Relaxed structures from a DFT study of an O vacancy near the interface of Al2O3 on Si(001)

They can include metastable forms and reference structures, such as a clean host or a free molecule. Learned potentials proposed many of the starting structures, and made any amorphous part.

A periodic cell (Al108H8O185Si208), relaxed in HSE06:
509
Lattice="10.8885 10.8885 0 -10.8885 10.8885 0 0.0498 0.3116 31.9149" pbc="T T T"
O 1.425 4.233 0.079
O -6.873 7.089 0.127
O 4.015 7.092 0.136
O 1.41 15.11 0.086
Si 0.216 5.287 0.549
Si -5.798 5.92 0.542
Si -4.888 10.417 0.519
Si 5.996 10.422 0.51
Si 0.213 16.179 0.543
Si -2.531 2.581 0.554
Si 5.099 5.933 0.553
Si -2.516 13.476 0.562
Si -0.206 0.455 0.69
Si 2.54 3.183 0.722
Si -7.87 8.243 0.729
Si 3.024 8.246 0.747
Si -3.161 8.763 0.67
Si 7.724 8.767 0.667
Si -0.2 11.35 0.686
Si 2.534 14.067 0.723
Si 1.364 6.953 1.822
Si -4.018 12.224 1.843
Si 6.864 12.221 1.845
Si 1.365 17.841 1.819
Si -1.344 4.163 1.892
Si -4.103 6.972 1.852
Si 6.79 6.981 1.861
Si -1.4 9.71 1.892
Si 9.484 9.707 1.896
Si -1.341 15.06 1.897
Si 1.413 1.548 1.983
Si 4.097 4.339 1.985
Si -6.594 9.665 2.008
Si 4.303 9.668 2.015
Si 1.413 12.435 1.989
Si 4.091 15.225 1.984
Si -2.702 5.591 3.177
Si 0.024 8.318 3.183
Si -8.057 11.037 3.246
Si 2.833 11.036 3.247
Si -5.377 13.724 3.155
Si 5.507 13.723 3.154
Si -2.702 16.483 3.181
Si 0.024 19.204 3.183
Si -0.011 2.856 3.338
Si 2.698 5.654 3.319
Si -0.009 13.746 3.34
Si 2.696 16.542 3.319
Si -5.361 8.262 3.385
Si 5.532 8.267 3.392
Si -2.688 11.028 3.359
Si 8.197 11.028 3.36
Si -4.045 4.21 4.549
Si 1.373 4.244 4.648
Si -1.341 6.958 4.564
Si -9.478 9.668 4.559
Si 1.412 9.668 4.559
Si -6.738 12.424 4.599
Si 4.148 12.424 4.599
Si -4.043 15.101 4.551
Si -1.34 17.847 4.567
Si -1.334 1.498 4.696
Si -6.794 6.951 4.682
Si 4.095 6.953 4.681
Si -4.015 9.639 4.708
Si 6.875 9.641 4.713
Si -1.332 12.388 4.697
Si 1.374 15.132 4.651
Si 0.065 0.12 5.971
Si -2.708 2.889 5.987
Si 2.764 2.872 5.968
Si -5.404 5.553 5.955
Si 0.013 5.614 5.973
Si 5.485 5.556 5.955
Si -8.149 8.332 5.988
Si -2.649 8.28 6.016
Si 2.741 8.333 5.988
Si -5.405 11.046 5.99
Si 0.069 11.009 5.97
Si 5.481 11.045 5.987
Si -2.705 13.78 5.989
Si 2.765 13.757 5.968
Si 0.013 16.501 5.976
Si -2.649 19.17 6.018
Si 1.41 1.495 7.329
Si -1.334 4.242 7.335
Si 4.127 4.222 7.324
Si -4.044 6.915 7.332
Si 6.842 6.919 7.335
Si 1.393 6.961 7.339
Si -6.779 9.681 7.34
Si -1.282 9.66 7.341
Si 4.111 9.683 7.34
Si 9.601 9.661 7.342
Si 1.414 12.381 7.332
Si 6.839 12.399 7.349
Si -1.333 15.132 7.341
Si 4.128 15.104 7.324
Si 1.39 17.848 7.34
Si -4.045 12.404 7.353
Si 0.03 2.859 8.68
Si -2.68 5.584 8.711
Si 2.775 5.588 8.679
Si -5.405 8.3 8.677
Si 0.057 8.317 8.713
Si 5.481 8.306 8.683
Si -8.135 11.025 8.706
Si -2.653 11.028 8.683
Si 2.759 11.023 8.709
Si 8.227 11.027 8.684
Si 0.033 13.744 8.681
Si -5.416 13.767 8.696
Si 5.473 13.758 8.696
Si -2.683 16.476 8.713
Si 2.771 16.469 8.674
Si 0.049 19.206 8.71
Si -4.036 4.209 10.05
Si 1.404 4.224 10.021
Si -6.753 6.926 10.045
Si -1.316 6.968 10.047
Si -4.016 9.657 10.024
Si 6.865 9.66 10.037
Si -6.766 12.39 10.03
Si 4.121 12.389 10.041
Si 1.4 15.109 10.025
Si -1.322 1.497 10.069
Si 4.135 6.939 10.059
Si -9.496 9.667 10.079
Si 1.404 9.668 10.086
Si -1.312 12.385 10.076
Si -4.042 15.111 10.057
Si -1.325 17.863 10.051
Si -5.362 11.052 11.35
Si 2.743 2.839 11.374
Si -2.702 2.85 11.431
Si -5.351 5.588 11.409
Si 0.054 5.602 11.37
Si -8.128 8.277 11.392
Si -2.669 8.31 11.423
Si 2.765 8.288 11.421
Si 8.21 8.314 11.439
Si 5.529 11.062 11.371
Si -2.712 13.735 11.421
Si 2.739 13.727 11.385
Si -5.355 16.496 11.428
Si 0.04 16.489 11.366
Si 0.023 0.132 11.452
Si 0.038 11.016 11.463
Si -6.704 9.656 12.634
Si -1.327 4.265 12.704
Si 4.184 9.684 12.672
Si -6.724 15.059 12.67
Si 4.163 15.059 12.674
Si -1.358 15.164 12.697
Si -3.975 6.926 12.807
Si 1.387 6.927 12.785
Si -1.351 9.668 12.83
Si 9.524 9.68 12.839
Si -9.488 12.387 12.782
Si -4.047 12.361 12.814
Si 1.395 12.401 12.81
Si 6.843 12.376 12.836
Si -3.987 17.841 12.848
Si 1.383 17.814 12.763
Si 2.834 5.505 13.998
Si -5.351 8.37 14.036
Si -8.036 10.968 14.003
Si 2.824 16.398 13.988
Si -0.019 2.92 14.06
Si 5.536 8.421 14.098
Si 2.858 10.994 14.06
Si -5.462 13.72 14.132
Si -0.072 13.816 14.062
Si -0.011 19.154 14.146
Si -2.592 5.561 14.199
Si -0.014 8.262 14.171
Si -2.735 10.999 14.239
Si 5.459 13.768 14.158
Si -2.62 16.437 14.227
Si 8.179 11.048 14.275
Si -6.718 6.943 15.232
Si 4.158 6.964 15.248
Si -9.431 9.644 15.329
Si 1.431 15.079 15.335
Si 1.486 4.154 15.363
Si 1.436 9.673 15.358
Si -1.344 1.642 15.546
Si -4.036 4.217 15.513
Si -6.723 12.245 15.482
Si 4.104 12.384 15.542
Si -1.422 12.519 15.522
Si -4.105 15.075 15.514
Si -4.135 9.641 15.612
Si -1.285 6.906 15.69
Si 6.785 9.699 15.694
Si -1.288 17.818 15.664
Si -10.361 11.467 16.417
Si 0.467 11.504 16.404
Si -8.632 13.122 16.519
Si 2.151 13.194 16.548
Si 2.681 8.135 16.593
Si 2.689 18.987 16.584
Si -5.191 5.905 16.651
Si 5.698 5.922 16.652
Si 0.522 16.684 16.75
Si 0.558 5.776 16.755
Si -2.933 8.098 16.993
Si -3.097 13.503 16.989
Si 7.989 13.654 17.018
Si -2.898 19.005 17
O 1.584 7.017 17.13
Si -5.429 11.032 17.091
Si 5.627 11.358 17.054
O 1.573 17.891 17.159
O -4.03 17.821 17.282
O -4.087 6.941 17.352
O -3.984 12.093 17.402
O 7.005 12.301 17.476
H 4.891 16.197 17.73
H 4.941 5.391 17.807
O -7.298 8.687 17.757
O 3.607 8.71 17.772
H 0.192 11.24 17.85
H -10.59 11.143 17.862
O 0.54 5.029 18.223
O -8.595 13.226 18.19
O 2.148 13.292 18.212
O 0.436 15.93 18.206
O -2.321 8.754 18.335
O -2.597 3.397 18.45
O 8.55 8.764 18.369
O -2.98 13.927 18.562
O 5.225 11.319 18.683
Al 1.201 3.605 19.24
Al -3.621 11.925 19.213
O 1.545 10.056 19.31
Al -9.066 11.764 19.315
Al 1.63 11.774 19.279
Al 1.091 14.55 19.272
Al 3.716 8.306 19.437
O -9.089 10.016 19.429
Al 7.08 11.845 19.361
Al -7.336 8.68 19.48
O -1.941 11.492 19.508
O 2.633 4.642 19.612
O 8.836 11.541 19.574
O 2.509 15.62 19.626
O 0.48 2.021 19.692
O 5.401 7.596 19.653
Al 1.193 16.994 19.723
O -2.964 5.699 19.85
Al 1.202 6.039 19.757
O -5.606 7.749 19.816
O 0.403 12.98 19.784
O 5.466 15.711 19.808
O -2.982 16.469 19.809
Al -2.19 9.653 19.861
Al 8.683 9.678 19.887
O -5.34 15.483 19.898
O 2.266 7.48 19.993
Al -4.615 17.054 20.044
O 2.245 18.451 20.049
Al -3.256 3.861 20.118
Al -4.626 6.314 20.066
O -0.165 7.201 20.099
O -3.928 10.297 20.094
O -0.199 18.118 20.068
O 6.945 10.216 20.246
O -4.77 12.834 20.2
Al -3.541 14.649 20.16
Al 4.475 11.169 20.343
O 6.61 13.234 20.279
Al 0.877 8.789 20.353
O 2.949 12.021 20.45
Al 0.883 19.682 20.403
O -6.483 9.869 20.518
O -7.811 12.165 20.513
Al -0.985 1.647 20.588
O 0.409 4.642 20.59
O 4.313 9.475 20.619
Al -6.104 11.588 20.56
Al -1.032 12.484 20.645
Al 3.96 15.422 20.561
O 0.26 15.612 20.57
Al -1.789 17.533 20.612
Al 3.983 4.385 20.656
Al -1.762 6.696 20.698
O -0.682 9.665 20.805
O -0.673 20.554 20.768
Al 6.029 8.809 20.9
Al -4.911 9.022 20.854
O -2.781 8.196 21.037
O -2.09 13.849 21.028
O -2.81 19.019 21.036
O -1.774 3.173 21.116
O 4.212 14.005 21.581
O 6.152 6.529 21.805
O -4.663 6.562 21.846
O 5.231 11.671 21.88
O -6.705 13.979 21.851
O -0.265 0.956 22.032
O 3.442 5.508 22.023
Al 2.933 12.848 22.017
Al 5.895 13.427 22.029
O 6.979 14.95 22.042
O 3.477 16.466 22.011
Al -0.427 4.453 22.116
O 1.402 9.185 22.102
O -0.332 11.844 22.138
Al -8.043 12.798 22.148
O -4.015 14.88 22.061
O -1.759 5.719 22.208
Al -0.376 15.576 22.17
O -1.829 16.62 22.163
O 1.377 20.12 22.156
O -5.687 11.694 22.296
O 1.657 14.094 22.34
Al -5.073 13.417 22.444
O 1.567 3.103 22.459
Al -0.201 10.02 22.538
Al -0.245 20.965 22.517
Al -6.146 6.54 22.747
O -4.617 9.244 22.665
O 6.204 9.158 22.673
Al 4.692 6.469 22.772
Al -2.538 3.133 22.939
Al -2.69 8.478 22.851
Al 8.198 8.457 22.85
Al 6.648 10.958 22.891
O 7.372 12.576 22.892
Al -2.496 14.032 22.853
Al 2.204 4.651 23.006
O -3.479 12.601 23.038
Al 2.257 15.625 22.973
Al -3.635 5.594 23.085
O 0.745 5.602 23.056
O -0.89 8.287 23.142
Al -4.145 10.973 23.102
Al -3.654 16.475 23.092
O 0.803 16.625 23.053
O 3.994 7.962 23.25
O -6.846 8.056 23.218
O 8.324 10.226 23.229
O 2.171 11.844 23.233
O -0.745 14.195 23.225
O -0.894 19.229 23.172
Al 0.557 12.902 23.341
O -0.805 3.183 23.42
Al 2.412 8.714 23.412
Al -8.416 8.835 23.43
O -2.481 10.226 23.362
O -8.729 11.737 23.352
Al 0.427 1.818 23.52
Al 0.001 6.974 23.934
O -3.234 18.061 23.937
O -3.209 7.187 23.951
O 5.263 13.627 23.961
O -5.375 16.464 24.022
O 5.499 16.493 24.014
Al 0.059 17.982 23.984
O -5.517 13.668 24.198
O -2.846 15.265 24.234
O -0.183 21.753 24.241
O -2.911 4.364 24.291
Al -5.883 9.211 24.321
Al 4.943 9.198 24.259
O 0.035 10.618 24.308
O 3.015 4.171 24.487
O 5.682 10.841 24.453
O 3 15.085 24.454
O 1.462 7.8 24.587
O 1.511 18.797 24.598
O 3.144 9.76 24.675
O -5.064 10.808 24.672
Al 4.774 15.117 24.71
O -7.631 9.793 24.756
Al 9.097 10.501 24.818
Al -6.13 15.157 24.82
Al -1.612 10.401 24.914
Al 1.969 11.288 24.975
Al -8.728 11.352 25.116
Al 4.985 12.307 25.063
Al -5.785 12.286 25.224
O 0.973 13.021 25.157
O 1.065 2.069 25.307
O -0.595 17.064 25.341
O -0.618 6.138 25.359
Al -2.006 5.058 25.591
Al -3.455 7.675 25.644
Al 7.383 7.701 25.629
O -5.15 8.273 25.646
O 5.691 8.314 25.626
O 3.336 12.426 25.605
Al -1.993 15.98 25.565
O 8.545 9.056 25.678
O -7.434 12.469 25.723
O -2.255 8.992 25.77
Al 2.312 14.01 25.8
Al 2.335 3.166 25.889
Al 1.978 8.442 26.207
O -2.279 11.441 26.231
O 8.5 11.491 26.171
Al 2.035 19.347 26.236
O -3.146 6.099 26.447
O -9.438 10.236 26.446
O -3.162 16.997 26.409
O 1.434 10.219 26.48
O 4.528 15.237 26.489
O 1.859 4.895 26.633
O 5.803 12.864 26.552
O -6.38 15.259 26.571
O 1.859 15.772 26.617
O -5.001 12.871 26.688
O -1.015 4.217 26.815
O 3.463 7.448 26.772
O -1.011 15.127 26.789
O 3.489 18.327 26.763
Al 0.275 5.742 26.932
Al 0.289 16.648 26.922
Al 3.396 5.726 27.128
Al 3.431 16.589 27.058
O 0.795 7.511 27.201
Al -3.484 12.227 27.221
Al 7.304 12.257 27.165
O 0.812 18.423 27.182
Al 8.217 9.772 27.338
Al -5.661 8.115 27.429
Al 5.187 8.124 27.414
Al -2.634 9.732 27.404
O 7.245 8.289 27.639
O -3.646 8.284 27.699
O 2.763 13.745 27.683
Al 4.728 13.764 27.692
Al 0.426 10.847 27.798
Al -10.478 10.866 27.755
O -8.121 13.773 27.763
Al -6.146 13.756 27.765
O -0.959 20.622 27.923
Al -1.236 2.971 27.992
O -0.936 9.719 28.023
Al -1.193 13.887 27.989
O 7.936 13.538 28.148
Al -3.27 17.479 28.143
Al -3.268 6.584 28.174
O 7.045 10.889 28.218
O -2.897 13.541 28.181
O -0.285 1.519 28.334
O -5.228 6.536 28.266
O 5.655 6.547 28.258
O -3.8 10.871 28.268
O -0.244 12.427 28.324
O -6.186 9.444 28.36
O 4.697 9.426 28.392
Al -0.231 8.122 28.52
O -1.452 17.786 28.509
Al -0.258 19.038 28.463
O -1.455 6.894 28.56
O 0.499 5.228 28.701
O 0.507 16.132 28.676
O -6.461 12.245 28.85
O 4.439 12.251 28.802
Al 1.91 15.092 28.755
O 3.334 16.153 28.828
Al 1.902 4.205 28.853
O 3.323 5.285 28.894
O -9.096 10.953 28.948
Al 2.712 12.44 28.945
O 1.814 10.95 28.971
Al -8.189 12.438 28.989
O -5.261 14.678 29.008
O 5.61 14.664 28.965
Al -5.421 10.749 29.147
Al 5.454 10.755 29.14
O -2.93 5.219 29.291
O -2.914 16.125 29.273
Al 5.021 5.416 29.443
Al 5.008 16.285 29.424
Al -3.566 14.534 29.542
Al 7.293 14.518 29.533
Al -1.086 5.405 29.633
Al -1.068 16.315 29.618
O -1.017 3.504 29.677
O -0.979 14.415 29.678
O 1.657 13.622 29.839
O 1.623 2.712 29.887
O 0.6 8.588 29.903
O 0.536 19.508 29.863
Al -0.051 2.082 30.182
Al -0.011 12.993 30.176
Al -9.502 9.953 30.39
Al 1.413 9.955 30.409
O -5.178 10.886 30.864
O 5.709 10.905 30.855
O -10.499 11.335 31.043
O 0.406 11.349 31.041
O 5.513 16.454 31.042
O -5.343 16.487 31.052
O -0.61 5.995 31.186
H -2.692 8.698 31.202
H 8.197 8.696 31.202
O 7.53 14.047 31.159
O -3.336 14.073 31.168
O -0.6 16.902 31.175
O -8.298 9.598 31.517
H -7.506 13.749 31.547
H 3.37 13.739 31.549
O 2.607 9.627 31.553
O -1.107 1.998 31.891
O -1.093 12.899 31.891
